Relaxed structures: Ge0.875Sn0.125/Si0.0625Ge0.84375Sn0.09375 on Si0.5Ge0.5(001)

Each layer is strained to the substrate's lattice, and an alloy is one quasirandom cell.

Bulk Si0.0625Ge0.84375Sn0.09375, strained in its (001) plane (27 Ge, 2 Si and 3 Sn atoms), relaxed in r2SCAN+rVV10:
32
Lattice="7.8362 0 0 0 7.8362 0 0 0 11.7223" pbc="T T T"
Ge 0.005 3.999 0.807
Ge 3.913 3.995 0.812
Ge 0.001 7.76 0.813
Ge 3.917 7.759 0.816
Ge 1.972 7.81 2.231
Ge 5.864 7.81 2.229
Ge 1.956 3.94 2.254
Ge 5.881 3.939 2.252
Ge 1.951 1.94 3.67
Ge 5.886 1.935 3.675
Ge 1.977 5.89 3.684
Ge 5.859 5.894 3.688
Si 0.004 1.862 5.055
Ge 3.914 1.954 5.145
Ge 3.915 5.88 5.135
Ge 0.003 5.965 5.05
Sn 7.835 3.908 6.543
Ge 0.03 0.004 6.558
Ge 3.917 3.939 6.581
Ge 3.891 7.813 6.592
Si 1.956 7.802 7.998
Ge 5.883 7.802 7.998
Ge 2.035 3.958 8.086
Ge 5.799 3.963 8.086
Ge 1.974 1.912 9.345
Ge 5.862 1.944 9.374
Ge 1.969 5.925 9.531
Ge 5.867 5.901 9.557
Sn 3.91 1.942 10.996
Sn 0.007 1.958 10.972
Ge 0.005 5.885 11.003
Ge 3.913 5.898 11.02

A superlattice of the two layers (85 Ge, 3 Si and 8 Sn atoms), relaxed in r2SCAN:
96
Lattice="7.8362 0 0 0 7.8362 0 0 0 35.3926" pbc="T T T"
Ge 7.831 0.01 0.712
Ge 7.816 3.903 0.701
Ge 3.928 0.012 0.769
Ge 3.938 3.903 0.754
Ge 1.939 3.931 2.129
Ge 5.898 3.915 2.209
Ge 1.941 7.819 2.18
Ge 5.901 7.829 2.207
Ge 1.878 1.984 3.539
Ge 5.967 1.953 3.639
Ge 1.966 5.845 3.633
Ge 5.876 5.872 3.682
Ge 0.055 1.98 5.114
Sn 3.874 1.974 5.125
Ge 3.898 5.841 5.145
Ge 0.026 5.852 5.097
Ge 0.105 7.822 6.505
Ge 0.03 3.931 6.602
Ge 3.792 7.748 6.626
Ge 3.905 3.981 6.725
Sn 5.904 0.047 8.049
Ge 5.922 3.903 8.073
Ge 1.91 7.789 8.139
Ge 1.93 3.953 8.155
Ge 1.883 1.951 9.544
Ge 5.975 2.056 9.619
Ge 1.937 5.875 9.678
Sn 5.872 5.814 9.775
Ge 0.032 1.977 11.133
Sn 3.908 1.974 11.144
Ge 0.106 5.867 11.243
Ge 3.792 5.861 11.271
Ge 0.024 0.008 12.622
Ge 0.049 3.915 12.646
Ge 3.895 7.779 12.739
Ge 3.869 3.972 12.772
Ge 5.918 3.956 14.096
Ge 5.915 7.796 14.106
Ge 1.914 3.926 14.194
Ge 1.921 7.829 14.158
Ge 5.967 1.963 15.485
Ge 1.868 1.953 15.572
Ge 1.932 5.882 15.648
Ge 5.905 5.87 15.622
Sn 3.942 1.973 17.055
Ge 7.811 1.955 17.065
Ge 3.925 5.862 17.076
Ge 7.829 5.877 17.116
Ge 7.824 0.012 18.544
Ge 7.825 3.902 18.546
Ge 3.929 3.991 18.633
Ge 3.927 7.759 18.572
Ge 1.936 3.914 20.025
Ge 1.965 7.834 19.982
Ge 5.868 7.829 20.003
Ge 5.901 3.919 20.054
Ge 1.953 5.894 21.435
Ge 1.955 1.934 21.471
Ge 5.882 1.928 21.489
Ge 5.883 5.9 21.461
Si 0.007 1.857 22.862
Ge 3.91 5.88 22.893
Ge 0.009 5.968 22.853
Ge 3.912 1.951 22.958
Ge 0.033 0.003 24.372
Sn 0 3.907 24.355
Ge 3.915 3.95 24.378
Ge 3.889 7.8 24.39
Si 1.96 7.798 25.812
Ge 5.88 7.799 25.811
Ge 2.041 3.962 25.903
Ge 5.793 3.967 25.903
Ge 1.982 1.908 27.164
Ge 5.854 1.943 27.196
Ge 1.974 5.931 27.358
Ge 5.863 5.906 27.388
Sn 3.908 1.927 28.839
Sn 0.01 1.959 28.796
Ge 0.008 5.888 28.831
Ge 3.91 5.913 28.868
Ge 0.012 4.003 30.361
Ge 3.908 3.995 30.364
Ge 0.004 7.76 30.372
Ge 3.914 7.761 30.426
Ge 1.959 3.948 31.822
Ge 5.879 3.945 31.797
Ge 1.946 7.807 31.841
Ge 5.891 7.809 31.823
Ge 5.911 1.961 33.241
Ge 1.928 1.963 33.261
Ge 1.966 5.873 33.298
Ge 5.871 5.873 33.271
Ge 3.928 1.956 34.681
Si 7.829 1.959 34.688
Ge 3.931 5.878 34.731
Ge 7.824 5.874 34.69
